Relaxed surfaces of Gd2BeSi3 (Fmmm)

Miller indices refer to the conventional cell with roughly a = 7.9 Å, b = 8.1 Å, c = 13.6 Å. A slab's termination, or an adsorbate's site, needn't be the most stable one. Unless it was free, the lattice is the bulk crystal's, which may come from another functional.

A (111) slab with O added as an adsorbate (Be8Gd16OSi24), relaxed in RPBE with the first 28 atoms held:
49
Lattice="7.9189 0 0 3.9538 10.7825 0 0 0 24.137" pbc="T T F"
Si 4.01 4.814 6.437
Si 7.865 4.774 6.394
Si 5.987 10.205 6.437
Si 9.842 10.165 6.394
Gd 3.967 1.622 6.864
Gd 7.921 1.588 6.864
Gd 5.944 7.013 6.864
Gd 9.897 6.979 6.864
Si 1.973 3.911 7.286
Be 5.95 4.037 7.291
Si 3.95 9.303 7.286
Be 7.926 9.428 7.291
Be 1.981 2.529 9.03
Si 5.953 2.56 8.953
Be 3.958 7.92 9.03
Si 7.93 7.951 8.953
Gd 3.959 4.821 9.51
Gd 7.923 4.856 9.54
Gd 5.936 10.213 9.51
Gd 9.9 10.247 9.54
Si 3.895 1.775 9.884
Si 8 1.784 9.869
Si 5.872 7.166 9.884
Si 9.977 7.175 9.869
Si 3.884 0.283 11.768
Si 7.989 0.292 11.753
Si 5.861 5.674 11.768
Si 9.966 5.683 11.753
Gd 1.983 2.64 12.109
Gd 5.941 2.604 12.071
Gd 3.962 8.03 12.126
Gd 7.911 7.994 12.101
Be 3.965 4.934 12.603
Be 5.937 10.321 12.602
Si 7.904 4.9 12.678
Si 9.886 10.303 12.683
Be 7.976 3.411 14.308
Si 3.942 3.536 14.299
Be 9.887 8.779 14.302
Si 5.944 8.978 14.382
Gd 7.827 0.46 14.844
Gd 9.888 5.836 14.77
Gd 5.938 5.918 14.771
Gd 4.066 0.485 14.864
Si 1.949 2.624 15.22
Si 6.045 2.894 15.219
Si 3.903 8.042 15.19
Si 7.975 8.079 15.237
O 5.952 1.353 15.968

A (111) slab with O added as an adsorbate (Be8Gd16OSi24, net moment 0.1 μB), relaxed in RPBE with the first 28 atoms held:
49
Lattice="7.9189 0 0 3.9538 10.7825 0 0 0 24.137" pbc="T T F"
Si 4.01 4.814 6.437
Si 7.865 4.774 6.394
Si 5.987 10.205 6.437
Si 9.842 10.165 6.394
Gd 3.967 1.622 6.864
Gd 7.921 1.588 6.864
Gd 5.944 7.013 6.864
Gd 9.897 6.979 6.864
Si 1.973 3.911 7.286
Be 5.95 4.037 7.291
Si 3.95 9.303 7.286
Be 7.926 9.428 7.291
Be 1.981 2.529 9.03
Si 5.953 2.56 8.953
Be 3.958 7.92 9.03
Si 7.93 7.951 8.953
Gd 3.959 4.821 9.51
Gd 7.923 4.856 9.54
Gd 5.936 10.213 9.51
Gd 9.9 10.247 9.54
Si 3.895 1.775 9.884
Si 8 1.784 9.869
Si 5.872 7.166 9.884
Si 9.977 7.175 9.869
Si 3.884 0.283 11.768
Si 7.989 0.292 11.753
Si 5.861 5.674 11.768
Si 9.966 5.683 11.753
Gd 1.977 2.646 12.138
Gd 5.935 2.61 12.107
Gd 3.956 8.022 12.13
Gd 7.916 7.971 12.095
Be 3.964 4.904 12.625
Si 7.906 4.856 12.632
Be 5.928 10.308 12.581
Si 9.892 10.256 12.63
Be 9.915 8.825 14.329
Si 5.918 8.895 14.293
Si 3.97 3.545 14.432
Gd 3.961 0.402 14.748
Gd 7.914 0.42 14.787
Gd 6.1 5.818 14.907
Gd 9.745 5.785 14.906
Si 2 2.44 15.15
Si 5.912 2.449 15.198
Be 7.916 3.524 15.229
Si 7.971 8.215 15.23
Si 3.907 8.078 15.257
O 7.921 4.943 15.828
